Relaxed point defects in Al4Si2C5 (P21/c)

Each is one defect in a periodic cell, named by the atoms that it adds and removes. Nearby atoms may have rearranged, and its site needn't be the most stable one. Unless it was free, the lattice is the bulk crystal's, which may come from another functional.

One interstitial C atom (Al32C41Si16, charge -2), loosely relaxed in r2SCAN:
89
Lattice="0.7535 6.4884 -5.5248 0.7535 -6.4884 -5.5248 -13.5251 0 -0.0031" pbc="T T T"
Si -2.122 -0.93 -10.12
C -12.181 -0.812 -9.68
Al -8.793 -0.758 -9.181
C -6.904 2.314 -9.037
C -6.711 -0.753 -8.855
Al -11.306 -2.44 -8.591
Si -4.776 -0.854 -8.634
Al -11.301 0.834 -8.621
Al -4.115 2.45 -8.518
C -9.344 -2.52 -8.401
C -1.833 -0.98 -8.329
C -9.419 0.88 -8.339
C -2.069 2.579 -8.25
Al -7.003 -2.497 -8.034
Al 0.071 -0.825 -7.96
Al -0.122 2.531 -8.027
Si -6.491 0.875 -7.93
C -4.617 0.744 -7.74
C -4.415 -2.332 -7.561
Si -2.504 -2.365 -7.356
Al -2.068 0.751 -7.355
Si -2.514 4.149 -7.356
C -0.031 0.891 -7.02
C -12.556 -2.438 -6.912
C -12.544 4.039 -6.912
C -12.024 0.735 -6.841
Si -9.181 0.906 -6.482
Al -9.181 -2.519 -6.41
Al -9.182 3.998 -6.407
C -7.3 -5.559 -6.262
C -7.289 0.928 -6.26
C -7.093 -2.514 -6.081
C -7.097 3.978 -6.087
Al -11.816 -4.087 -5.861
Si -5.194 -2.38 -5.882
Al -11.704 2.374 -5.863
Si -5.193 4.106 -5.893
Al -4.556 -5.749 -5.775
Al -11.545 -0.805 -5.799
Al -4.485 0.739 -5.801
Al -11.682 5.702 -5.84
C -9.727 5.763 -5.654
C -9.918 -4.138 -5.557
C -9.605 -0.747 -5.604
C -2.141 -2.34 -5.527
C -9.82 2.391 -5.517
C -2.15 4.114 -5.533
C -2.345 -5.778 -5.414
C -2.453 0.722 -5.354
Al -7.495 -0.753 -5.285
Al -7.385 5.739 -5.277
Al -0.384 -5.72 -5.163
Si -6.855 -4.131 -5.165
Al -0.24 -2.367 -5.219
Al -0.502 0.797 -5.158
Si -6.871 2.349 -5.175
Al -0.247 4.042 -5.216
C -4.955 -4.007 -4.987
C -4.961 2.495 -4.978
C -4.775 -0.953 -4.799
C -4.791 5.551 -4.817
Al -2.859 -3.971 -4.692
Si -2.882 -0.913 -4.564
Al -2.874 2.511 -4.636
C 0.489 -4.054 -4.139
C -12.936 -0.809 -4.147
C 0.49 2.429 -4.138
Si -9.543 -4.144 -3.73
Si -9.55 2.359 -3.703
Al -9.565 -0.755 -3.613
C -7.637 2.304 -3.479
C -7.469 -0.747 -3.309
Al -12.06 -2.508 -3.06
Si -5.565 -0.887 -3.135
Al -12.176 0.842 -3.132
Al -5.007 2.48 -3.02
C -10.099 -2.537 -2.882
C -10.283 0.892 -2.791
C -2.515 -0.899 -2.74
C -2.721 2.504 -2.641
Al -7.769 -2.515 -2.517
Al -0.618 -0.849 -2.423
Si -7.238 0.865 -2.393
Al -0.762 2.474 -2.442
C -5.32 0.725 -2.209
C -5.173 -2.321 -2.04
Al -3.204 0.732 -1.897
C 0.11 0.804 -1.377
Si -9.96 0.888 -0.953

One interstitial C atom (Al32C41Si16, charge -4), loosely relaxed in r2SCAN:
89
Lattice="0.7535 6.4884 -5.5248 0.7535 -6.4884 -5.5248 -13.5251 0 -0.0031" pbc="T T T"
Si -2.038 -0.898 -10.098
C -12.177 -0.801 -9.742
Al -8.811 -0.727 -9.149
C -6.844 2.333 -9.025
C -6.681 -0.725 -8.852
Si -4.769 -0.866 -8.665
Al -11.374 0.644 -8.484
Al -4.181 2.516 -8.537
C -9.255 -2.517 -8.41
Al -11.231 -2.196 -8.42
C -1.727 -0.89 -8.265
C -9.46 0.917 -8.309
C -1.93 2.541 -8.185
Al -7.054 -2.487 -8.05
Al 0.059 2.477 -7.986
Al 0.17 -0.85 -7.886
Si -6.439 0.9 -7.932
C -4.537 0.751 -7.752
C -4.362 -2.302 -7.575
Al -2.429 0.754 -7.436
Si -2.448 -2.352 -7.345
Si -2.454 4.144 -7.322
C 0.855 -2.529 -6.903
C 0.786 0.87 -6.9
C -12.465 4.056 -6.931
Si -9.103 0.909 -6.479
Al -9.123 -2.501 -6.405
Al -9.191 3.971 -6.372
C -7.251 -5.542 -6.252
C -7.207 0.959 -6.256
C -7.034 -2.494 -6.081
Al -11.403 -0.816 -6.136
C -7.061 4.012 -6.072
Si -5.136 -2.354 -5.885
Si -5.16 4.135 -5.894
Al -11.656 5.719 -5.879
Al -4.541 -5.735 -5.766
Al -11.814 -4.053 -5.842
Al -4.518 0.753 -5.771
Al -11.808 2.363 -5.83
C -9.476 -0.716 -5.654
C -9.675 5.78 -5.636
C -9.886 -4.106 -5.534
C -2.179 -2.376 -5.532
C -2.42 0.744 -5.451
C -9.885 2.333 -5.536
C -2.084 4.135 -5.499
C -2.294 -5.761 -5.402
Al -0.464 0.824 -5.266
Al -7.49 5.756 -5.293
Al -0.307 -5.702 -5.204
Si -6.813 -4.111 -5.169
Al -0.275 -2.352 -5.19
Al -7.501 -0.735 -5.228
Si -6.819 2.386 -5.166
Al -0.17 4.072 -5.179
C -4.911 -3.984 -4.973
C -4.923 2.519 -4.973
C -4.715 -0.933 -4.79
C -4.703 5.558 -4.796
Al -2.797 -3.984 -4.65
Al -2.817 2.517 -4.658
Si -2.821 -0.902 -4.577
C -11.971 -0.942 -4.24
C 0.018 -0.705 -4.163
C 0.511 2.427 -4.157
C 0.519 -4.062 -4.131
Si -9.508 -4.139 -3.711
Al -10.04 -0.755 -3.741
Si -9.537 2.344 -3.703
C -7.615 2.313 -3.499
C -7.344 -0.751 -3.294
Al -12.164 0.795 -3.176
Al -11.922 -2.56 -3.1
Si -5.5 -0.878 -3.11
Al -4.934 2.497 -3.013
C -9.958 -2.567 -2.814
C -2.576 -0.881 -2.718
C -10.245 0.958 -2.744
C -2.694 2.518 -2.669
Al -7.923 -2.436 -2.547
Al -0.7 2.451 -2.469
Al -0.69 -0.845 -2.383
Si -7.22 0.851 -2.416
C -5.285 0.761 -2.191
C -5.086 -2.317 -2.01
Al -3.193 0.757 -1.878
C 0.18 0.799 -1.381
Si -9.925 0.933 -0.954

One interstitial C atom (Al32C41Si16, charge +3, atomic moments summing to 0.5 μB), loosely relaxed in r2SCAN:
89
Lattice="0.7535 6.4884 -5.5248 0.7535 -6.4884 -5.5248 -13.5251 0 -0.0031" pbc="T T T"
Si -2.1 -0.904 -10.114
C 1.322 -0.807 -9.684
Al -8.788 -0.803 -9.176
Si -8.771 2.229 -9.11
C -6.914 2.295 -8.995
C -6.701 -0.747 -8.851
Si -4.765 -0.834 -8.66
Al -11.351 -2.47 -8.615
Al -11.452 0.82 -8.617
C -9.425 -2.516 -8.463
Al -4.108 2.467 -8.524
C -1.797 -0.905 -8.289
C -9.549 0.798 -8.256
C -1.987 2.518 -8.179
Al -6.653 -2.523 -8.028
Al 0.091 -0.85 -7.982
Al -0.035 2.449 -7.965
Si -6.468 0.849 -7.911
C -4.564 0.747 -7.724
C -4.441 -2.328 -7.586
Si -2.491 -2.346 -7.36
Al -2.432 0.722 -7.417
Si -2.483 4.137 -7.342
C 0.904 -2.448 -6.927
C 0.83 0.795 -6.907
C -12.568 4.049 -6.924
Al -9 -2.474 -6.579
Al -9.149 4.024 -6.456
Si -9.155 0.859 -6.447
C -7.303 -5.525 -6.259
C -7.298 0.891 -6.24
C -7.062 -2.508 -6.085
C -7.113 3.973 -6.098
Al -11.882 -4.058 -5.854
Si -5.114 -2.41 -5.862
Al -11.818 2.388 -5.871
Al -11.699 5.716 -5.85
Al -4.505 -5.727 -5.76
Al -11.809 -0.829 -5.838
Al -4.49 0.778 -5.775
Si -5.159 4.109 -5.846
C -9.738 5.826 -5.675
C -9.904 2.329 -5.589
C -2.213 -2.344 -5.531
C -9.873 -1.009 -5.478
C -2.158 4.144 -5.529
C -2.356 -5.767 -5.418
C -9.973 -3.898 -5.394
C -2.37 0.72 -5.419
Al -7.345 5.757 -5.277
Al -0.406 -5.726 -5.206
Al -0.329 -2.408 -5.217
Al -7.041 -0.741 -5.217
Al -0.418 0.784 -5.206
Si -6.869 2.352 -5.16
Al -0.264 4.086 -5.212
Si -6.849 -4.129 -5.145
C -4.946 -4 -4.951
C -4.955 2.496 -4.973
C -4.826 -0.908 -4.807
C -4.775 5.569 -4.809
Al -2.81 -3.986 -4.652
C -10.192 -2.38 -4.74
Al -2.807 2.517 -4.665
Si -2.869 -0.893 -4.581
C 0.456 2.427 -4.161
C 0.431 -4.068 -4.147
C 0.517 -0.802 -4.149
Si -9.564 2.412 -3.722
Al -9.429 -0.625 -3.522
C -7.672 2.317 -3.502
C -7.447 -0.733 -3.296
C -10.2 -2.504 -3.174
Al -12.188 -2.461 -3.137
Si -5.494 -0.829 -3.078
Al -12.204 0.843 -3.109
Al -4.866 2.474 -3.022
C -2.565 -0.9 -2.757
C -10.305 0.959 -2.782
C -2.741 2.522 -2.666
Al -7.414 -2.528 -2.48
Al -0.786 2.467 -2.464
Al -0.668 -0.832 -2.43
Si -7.216 0.912 -2.391
C -5.316 0.766 -2.19
C -5.203 -2.332 -2.043
Al -3.187 0.741 -1.884
C 0.093 0.819 -1.38
Si -9.918 0.926 -0.982

One interstitial C atom (Al32C41Si16, charge +1, atomic moments summing to 0.5 μB), loosely relaxed in r2SCAN:
89
Lattice="0.7535 6.4884 -5.5248 0.7535 -6.4884 -5.5248 -13.5251 0 -0.0031" pbc="T T T"
Si -2.083 -0.903 -10.101
C -12.168 -0.832 -9.67
Al -8.821 -0.772 -9.166
Si -8.689 2.236 -9.129
C -6.859 2.321 -9.009
C -6.706 -0.723 -8.864
Si -4.78 -0.852 -8.668
Al -11.312 -2.491 -8.602
Al -11.451 0.823 -8.594
Al -4.11 2.482 -8.54
C -9.368 -2.51 -8.407
C -1.742 -0.899 -8.277
C -9.534 0.865 -8.307
C -2.006 2.528 -8.187
Al -6.88 -2.494 -8.039
Al -0.061 2.421 -7.96
Al 0.153 -0.848 -7.901
Si -6.439 0.873 -7.919
C -4.545 0.747 -7.739
C -4.41 -2.304 -7.577
Si -2.474 -2.336 -7.356
Al -2.435 0.722 -7.413
Si -2.485 4.151 -7.346
C -12.571 -2.48 -6.917
C 0.833 0.829 -6.926
C -12.575 4.041 -6.917
Al -9.105 -2.419 -6.451
Si -9.172 0.942 -6.477
Al -9.187 4.013 -6.504
C -7.325 -5.505 -6.267
C -7.263 0.969 -6.279
C -7.071 -2.48 -6.08
C -7.103 4.008 -6.109
Si -5.15 -2.35 -5.875
Al -11.808 2.369 -5.887
Si -5.156 4.141 -5.856
Al -4.504 -5.723 -5.766
Al -11.892 -4.082 -5.802
Al -4.544 0.771 -5.779
Al -11.685 5.698 -5.843
C -9.715 5.801 -5.683
Al -11.526 -1.126 -5.631
C -9.614 -0.637 -5.628
C -9.904 2.413 -5.592
C -2.174 -2.342 -5.529
C -2.144 4.142 -5.527
C -2.355 -5.769 -5.426
C -9.938 -4.006 -5.418
C -2.321 0.722 -5.419
Al -7.432 -0.706 -5.287
Al -7.469 5.768 -5.304
Al -0.41 -5.754 -5.187
Si -6.831 -4.107 -5.173
Al -0.306 -2.41 -5.215
Al -0.345 0.733 -5.241
Si -6.856 2.386 -5.178
Al -0.25 4.065 -5.196
C -4.938 -3.976 -4.977
C -4.939 2.519 -4.978
C -4.749 -0.905 -4.803
C -4.744 5.576 -4.799
Al -2.807 -3.978 -4.666
Al -2.8 2.505 -4.667
C -10.651 -2.809 -4.593
Si -2.846 -0.886 -4.584
C 0.361 -4.118 -4.14
C 0.558 -0.833 -4.131
C 0.487 2.413 -4.147
Si -9.569 2.405 -3.736
Al -9.482 -0.667 -3.608
C -7.67 2.327 -3.518
C -7.447 -0.716 -3.315
C -10.19 -2.553 -3.101
Al -12.194 -2.529 -3.138
Si -5.516 -0.808 -3.139
Al -12.196 0.825 -3.104
Al -4.894 2.503 -3.018
C -2.537 -0.895 -2.754
C -10.302 0.944 -2.782
C -2.72 2.526 -2.664
Al -7.407 -2.495 -2.489
Al -0.761 2.451 -2.461
Al -0.647 -0.851 -2.415
Si -7.233 0.916 -2.402
C -5.322 0.776 -2.202
C -5.2 -2.304 -2.059
Al -3.188 0.745 -1.895
C 0.102 0.798 -1.365
Si -9.961 0.94 -0.966

One interstitial C atom (Al32C41Si16, charge -1, atomic moments summing to 0.5 μB), relaxed in r2SCAN:
89
Lattice="0.7535 6.4884 -5.5248 0.7535 -6.4884 -5.5248 -13.5251 0 -0.0031" pbc="T T T"
Si -2.087 -0.896 -10.101
C -12.157 -0.825 -9.701
Al -8.799 -0.763 -9.18
C -6.889 2.317 -9.035
C -6.704 -0.754 -8.856
Al -11.277 0.838 -8.7
Al -11.286 -2.477 -8.603
Si -4.782 -0.855 -8.637
Al -4.149 2.477 -8.526
C -9.331 -2.535 -8.407
C -1.743 -0.911 -8.282
C -9.414 0.873 -8.343
C -2.087 2.596 -8.243
Al -7.061 -2.503 -8.053
Al -0.152 2.569 -8.071
Al 0.174 -0.826 -7.947
Si -6.482 0.875 -7.931
C -4.588 0.748 -7.731
C -4.376 -2.305 -7.553
Al -2.214 0.788 -7.353
Si -2.472 -2.332 -7.336
Si -2.522 4.169 -7.341
C -12.539 -2.46 -6.91
C -12.064 0.611 -6.941
C 0.02 1.01 -6.916
C -12.545 4.029 -6.929
Si -9.179 0.885 -6.491
Al -9.175 -2.534 -6.406
Al -9.196 3.966 -6.422
C -7.291 -5.564 -6.263
C -7.283 0.928 -6.261
C -7.087 -2.518 -6.096
C -7.101 3.977 -6.079
Al -11.802 -4.1 -5.868
Si -5.189 -2.376 -5.892
Al -11.79 2.334 -5.9
Si -5.19 4.122 -5.869
Al -11.662 5.691 -5.853
Al -4.581 -5.753 -5.773
Al -11.536 -0.852 -5.77
Al -4.525 0.743 -5.778
C -9.707 5.748 -5.658
C -9.909 -4.153 -5.553
C -9.602 -0.761 -5.611
C -2.135 -2.328 -5.507
C -9.891 2.347 -5.547
C -2.139 4.132 -5.517
C -2.331 -5.759 -5.412
Al -7.478 -0.76 -5.286
C -2.478 0.735 -5.348
Al -7.46 5.732 -5.288
Al -0.378 -5.725 -5.193
Si -6.85 -4.132 -5.172
Al -0.238 -2.383 -5.218
Si -6.864 2.351 -5.17
Al -0.24 4.051 -5.216
Al -0.561 0.773 -5.085
C -4.954 -4.001 -4.989
C -4.963 2.505 -4.964
C -4.786 -0.955 -4.791
C -4.747 5.553 -4.789
Al -2.876 -3.964 -4.696
Si -2.898 -0.908 -4.557
Al -2.884 2.531 -4.631
C -12.938 -0.81 -4.153
C 0.489 -4.063 -4.146
C 0.496 2.418 -4.139
Si -9.529 -4.145 -3.726
Si -9.568 2.333 -3.722
Al -9.55 -0.767 -3.613
C -7.658 2.299 -3.496
C -7.47 -0.747 -3.311
Al -12.054 -2.512 -3.065
Si -5.568 -0.875 -3.127
Al -12.171 0.83 -3.124
Al -4.988 2.502 -3.004
C -10.101 -2.545 -2.89
C -10.283 0.875 -2.794
C -2.523 -0.882 -2.736
C -2.71 2.535 -2.636
Al -7.733 -2.514 -2.506
Al -0.625 -0.854 -2.422
Si -7.242 0.87 -2.401
Al -0.755 2.466 -2.442
C -5.322 0.741 -2.209
C -5.182 -2.306 -2.025
Al -3.21 0.753 -1.89
C 0.121 0.791 -1.382
Si -9.951 0.885 -0.963

One interstitial C atom (Al32C41Si16, charge -3, atomic moments summing to 0.2 μB), loosely relaxed in r2SCAN:
89
Lattice="0.7535 6.4884 -5.5248 0.7535 -6.4884 -5.5248 -13.5251 0 -0.0031" pbc="T T T"
Si -2.047 -0.896 -10.095
C -12.143 -0.802 -9.703
Al -8.819 -0.734 -9.157
C -6.841 2.324 -9.023
C -6.687 -0.728 -8.848
Si -4.772 -0.868 -8.662
Al -11.26 -2.399 -8.555
Al -11.393 0.784 -8.579
Al -4.211 2.514 -8.54
C -9.281 -2.515 -8.414
C -1.716 -0.889 -8.263
C -9.48 0.906 -8.315
C -1.925 2.538 -8.179
Al -7.04 -2.487 -8.046
Al 0.047 2.49 -7.971
Al 0.186 -0.846 -7.919
Si -6.443 0.891 -7.927
C -4.539 0.747 -7.748
C -4.36 -2.302 -7.572
Al -2.439 0.752 -7.439
Si -2.446 -2.35 -7.344
Si -2.466 4.145 -7.325
C -12.573 -2.469 -6.907
C 0.874 0.828 -6.896
C -12.477 4.058 -6.927
Si -9.119 0.91 -6.491
Al -9.136 -2.513 -6.416
Al -9.167 3.971 -6.369
C -7.247 -5.547 -6.251
C -7.224 0.954 -6.257
C -7.045 -2.495 -6.082
C -7.059 4.008 -6.071
Al -11.462 -0.812 -6.035
Si -5.141 -2.351 -5.884
Si -5.161 4.132 -5.892
Al -11.643 5.725 -5.882
Al -4.556 -5.736 -5.769
Al -11.794 -4.052 -5.836
Al -4.519 0.753 -5.769
Al -11.785 2.375 -5.838
C -9.526 -0.724 -5.69
C -9.674 5.776 -5.641
C -9.879 -4.114 -5.529
C -2.164 -2.38 -5.531
C -2.41 0.749 -5.45
C -9.876 2.336 -5.536
C -2.094 4.138 -5.501
C -2.3 -5.762 -5.403
Al -0.461 0.839 -5.271
Al -7.472 5.754 -5.287
Al -0.325 -5.713 -5.223
Si -6.817 -4.113 -5.171
Al -0.266 -2.339 -5.169
Al -7.521 -0.739 -5.245
Si -6.822 2.382 -5.167
Al -0.186 4.091 -5.208
C -4.913 -3.982 -4.974
C -4.923 2.516 -4.971
C -4.713 -0.932 -4.793
C -4.708 5.558 -4.794
Al -2.822 2.52 -4.653
Al -2.807 -3.985 -4.649
Si -2.818 -0.903 -4.576
C -11.976 -0.951 -4.158
C 0.013 -0.678 -4.169
C 0.523 -4.061 -4.124
C 0.55 2.465 -4.134
Si -9.501 -4.147 -3.707
Al -10 -0.756 -3.725
Si -9.529 2.346 -3.703
C -7.615 2.319 -3.497
C -7.369 -0.748 -3.309
Al -12.148 0.787 -3.151
Al -11.902 -2.557 -3.054
Si -5.511 -0.876 -3.121
Al -4.951 2.499 -3.012
C -9.946 -2.574 -2.812
C -2.586 -0.881 -2.717
C -10.233 0.963 -2.743
C -2.68 2.52 -2.661
Al -7.907 -2.444 -2.544
Al -0.702 2.452 -2.454
Al -0.705 -0.836 -2.391
Si -7.227 0.852 -2.418
C -5.293 0.758 -2.196
C -5.1 -2.317 -2.016
Al -3.205 0.756 -1.88
C 0.173 0.812 -1.375
Si -9.916 0.928 -0.951

One interstitial Al atom (Al33C40Si16, charge +3), loosely relaxed in r2SCAN:
89
Lattice="0.7535 6.4884 -5.5248 0.7535 -6.4884 -5.5248 -13.5251 0 -0.0031" pbc="T T T"
Si -2.072 -0.917 -10.09
C -12.176 -0.823 -9.716
Al -8.832 -0.738 -9.212
Al -11.343 -2.479 -8.771
C -6.731 -0.738 -8.826
Si -4.807 -0.892 -8.629
Al -11.444 0.814 -8.626
C -9.383 -2.51 -8.518
Al -4.055 2.438 -8.531
C -1.719 -0.926 -8.276
C -9.559 0.815 -8.264
C -1.958 2.505 -8.19
Al -7.194 -2.494 -7.988
Al 0.158 -0.868 -7.964
Al -0.003 2.455 -7.985
Si -6.473 0.896 -7.933
C -4.566 0.738 -7.733
C -4.354 -2.324 -7.551
Al -2.394 0.697 -7.434
Si -2.451 -2.357 -7.347
Si -2.462 4.121 -7.341
C -12.461 -2.45 -6.919
C 0.859 0.8 -6.915
C -12.546 4.041 -6.94
Al -9.788 -2.463 -6.664
Al -9.129 3.966 -6.468
Si -9.164 0.813 -6.426
C -7.284 -5.58 -6.278
C -7.279 0.956 -6.268
C -7.052 -2.496 -6.016
C -7.058 3.985 -6.036
Si -5.09 -2.438 -5.889
Al -11.783 2.391 -5.897
Al -11.648 5.692 -5.878
Al -4.492 -5.778 -5.76
Al -11.823 -4.14 -5.827
Al -11.733 -0.723 -5.799
Al -4.432 0.789 -5.782
Si -5.122 4.11 -5.782
C -9.692 5.777 -5.68
C -9.772 -0.807 -5.575
C -9.889 2.322 -5.586
C -9.883 -4.082 -5.499
C -2.129 -2.355 -5.518
C -2.155 4.125 -5.53
C -2.327 -5.793 -5.429
C -2.345 0.719 -5.427
Al -6.834 -0.634 -5.291
Al -0.268 4.079 -5.257
Al -7.457 5.734 -5.272
Al -0.383 -5.753 -5.234
Si -6.763 -4.202 -5.199
Al -0.243 -2.411 -5.199
Al -0.4 0.795 -5.226
Si -6.854 2.37 -5.136
C -4.898 -4.029 -4.96
C -4.928 2.479 -4.941
C -4.782 -0.925 -4.818
C -4.728 5.554 -4.756
Al -2.765 -4.007 -4.674
Al -8.519 -2.408 -4.614
Si -2.822 -0.906 -4.593
Al -2.802 2.509 -4.627
C 0.482 -4.079 -4.152
C -12.957 -0.796 -4.151
C 0.47 2.43 -4.183
Si -9.577 2.349 -3.764
Si -9.657 -4.228 -3.607
C -7.691 -4.115 -3.537
Al -9.688 -0.634 -3.541
C -7.684 2.304 -3.478
C -7.461 -0.832 -3.39
Al -12.075 -2.471 -3.105
Si -5.45 -0.862 -3.086
Al -12.212 0.858 -3.102
C -10.109 -2.519 -2.955
Al -4.946 2.485 -2.991
C -2.546 -0.914 -2.762
C -10.332 0.977 -2.755
C -2.691 2.511 -2.643
Al -7.287 -2.553 -2.354
Al -0.642 -0.855 -2.445
Si -7.248 0.846 -2.422
Al -0.746 2.467 -2.449
C -5.331 0.729 -2.198
C -5.186 -2.362 -2.028
Al -3.17 0.735 -1.897
C 0.118 0.799 -1.387
Si -9.93 0.928 -0.943

One interstitial Si atom (Al32C40Si17, charge +4), loosely relaxed in r2SCAN:
89
Lattice="0.7535 6.4884 -5.5248 0.7535 -6.4884 -5.5248 -13.5251 0 -0.0031" pbc="T T T"
Si -2.125 -0.904 -10.118
C 1.29 -0.808 -9.684
Al -8.789 -0.803 -9.21
Si -8.756 2.192 -9.088
C -6.917 2.295 -8.994
C -6.708 -0.75 -8.851
Si -4.763 -0.826 -8.654
Al -11.376 -2.465 -8.622
Al -11.465 0.819 -8.635
C -9.459 -2.509 -8.516
Al -4.117 2.463 -8.524
C -1.823 -0.909 -8.294
C -9.565 0.795 -8.272
C -2.002 2.516 -8.179
Al -6.58 -2.533 -8.043
Al 0.06 -0.849 -8.003
Al -0.064 2.439 -7.96
Si -6.479 0.842 -7.904
C -4.573 0.748 -7.718
C -4.447 -2.33 -7.588
Si -2.5 -2.351 -7.357
Al -2.45 0.72 -7.417
Si -2.499 4.135 -7.343
C 0.905 -2.441 -6.914
C 0.805 0.81 -6.916
C 0.914 4.049 -6.907
Al -8.918 -2.45 -6.705
Si -9.198 0.856 -6.449
Al -9.176 4.017 -6.407
C -7.328 -5.529 -6.26
C -7.325 0.884 -6.243
C -7.051 -2.506 -6.099
C -7.121 3.968 -6.1
Al -11.926 -4.125 -5.889
Si -5.108 -2.413 -5.859
Al -11.868 -0.719 -5.891
Al -11.831 2.406 -5.854
Al -4.509 -5.723 -5.76
Al -4.497 0.778 -5.772
Si -5.166 4.096 -5.847
Al -11.721 5.703 -5.837
C -9.774 5.804 -5.682
C -9.847 -0.85 -5.581
C -9.922 2.329 -5.583
C -9.939 -4.029 -5.48
C -2.215 -2.344 -5.529
C -2.186 4.145 -5.531
C -2.377 -5.768 -5.419
C -2.388 0.722 -5.421
Al -7.272 5.756 -5.271
Al -0.44 -5.74 -5.2
Si -6.855 -4.132 -5.151
Al -0.326 -2.405 -5.21
Al -6.998 -0.735 -5.217
Al -0.453 0.808 -5.195
Si -6.886 2.346 -5.165
Al -0.3 4.085 -5.209
C -4.968 2.49 -4.97
C -4.955 -4.001 -4.95
Si -10.245 -2.392 -4.776
C -4.834 -0.909 -4.806
C -4.806 5.572 -4.817
Al -2.82 -3.986 -4.652
Al -2.828 2.518 -4.668
Si -2.877 -0.893 -4.584
C 0.432 2.429 -4.159
C 0.428 -4.071 -4.143
C 0.517 -0.8 -4.146
Si -9.579 2.411 -3.733
Al -9.393 -0.564 -3.478
C -7.685 2.315 -3.502
C -7.443 -0.736 -3.297
Si -5.494 -0.827 -3.071
Al -12.216 0.842 -3.112
Al -12.241 -2.471 -3.049
C -10.218 -2.513 -2.996
Al -4.867 2.469 -3.023
C -2.586 -0.902 -2.76
C -10.324 0.967 -2.778
C -2.755 2.521 -2.668
Al -7.392 -2.533 -2.469
Al -0.811 2.466 -2.476
Al -0.699 -0.824 -2.426
Si -7.22 0.918 -2.386
C -5.324 0.768 -2.185
C -5.215 -2.336 -2.045
Al -3.201 0.74 -1.884
C 0.064 0.812 -1.386
Si -9.956 0.89 -0.971

One interstitial Si atom (Al32C40Si17, charge +3, atomic moments summing to 0.4 μB), loosely relaxed in r2SCAN:
89
Lattice="0.7535 6.4884 -5.5248 0.7535 -6.4884 -5.5248 -13.5251 0 -0.0031" pbc="T T T"
Si -2.116 -0.904 -10.117
C 1.309 -0.806 -9.689
Al -8.8 -0.802 -9.189
Si -8.75 2.212 -9.101
C -6.907 2.295 -8.996
C -6.707 -0.748 -8.852
Si -4.768 -0.828 -8.664
Al -11.368 -2.468 -8.617
Al -11.459 0.823 -8.633
C -9.445 -2.516 -8.491
Al -4.12 2.467 -8.526
C -1.813 -0.904 -8.292
C -9.557 0.806 -8.27
C -2.002 2.519 -8.179
Al -6.615 -2.529 -8.041
Al 0.072 -0.851 -8.006
Al -0.058 2.437 -7.962
Si -6.476 0.845 -7.905
C -4.57 0.746 -7.722
C -4.446 -2.327 -7.588
Si -2.497 -2.347 -7.358
Al -2.448 0.723 -7.419
Si -2.498 4.137 -7.341
C 0.885 -2.444 -6.945
C 0.807 0.809 -6.916
C 0.926 4.052 -6.913
Al -8.943 -2.462 -6.654
Si -9.196 0.84 -6.439
Al -9.179 4.001 -6.428
C -7.315 -5.533 -6.261
C -7.314 0.89 -6.244
C -7.052 -2.509 -6.095
C -7.113 3.97 -6.091
Al -11.918 -4.102 -5.882
Si -5.114 -2.412 -5.862
Al -11.861 -0.735 -5.879
Al -11.826 2.401 -5.861
Al -4.517 -5.731 -5.76
Al -4.503 0.777 -5.773
Si -5.176 4.107 -5.845
Al -11.701 5.709 -5.844
C -9.744 5.799 -5.671
C -9.835 -0.84 -5.582
C -9.918 2.326 -5.577
C -9.93 -4.047 -5.486
C -2.21 -2.343 -5.529
C -2.172 4.144 -5.529
C -2.369 -5.769 -5.42
C -2.388 0.725 -5.423
Al -7.365 5.75 -5.281
Al -0.427 -5.736 -5.202
Si -6.852 -4.136 -5.152
Al -0.316 -2.401 -5.212
Al -7.025 -0.736 -5.222
Al -0.449 0.809 -5.194
Si -6.88 2.347 -5.165
Al -0.282 4.089 -5.213
C -4.951 -4.002 -4.954
C -4.962 2.494 -4.971
Si -10.39 -2.395 -4.78
C -4.832 -0.912 -4.807
C -4.783 5.568 -4.81
Al -2.817 -3.987 -4.653
Al -2.83 2.52 -4.67
Si -2.876 -0.892 -4.584
C 0.441 2.432 -4.163
C 0.408 -4.08 -4.142
C 0.489 -0.777 -4.144
Si -9.578 2.404 -3.727
Al -9.402 -0.593 -3.497
C -7.68 2.312 -3.502
C -7.442 -0.736 -3.299
Al -12.225 -2.467 -3.074
Si -5.498 -0.832 -3.074
Al -12.212 0.845 -3.114
C -10.188 -2.516 -2.969
Al -4.871 2.471 -3.022
C -2.583 -0.901 -2.759
C -10.316 0.954 -2.776
C -2.756 2.522 -2.669
Al -7.427 -2.53 -2.47
Al -0.806 2.473 -2.481
Al -0.693 -0.816 -2.427
Si -7.22 0.912 -2.387
C -5.321 0.766 -2.188
C -5.211 -2.334 -2.041
Al -3.2 0.74 -1.884
C 0.072 0.815 -1.384
Si -9.952 0.908 -0.964
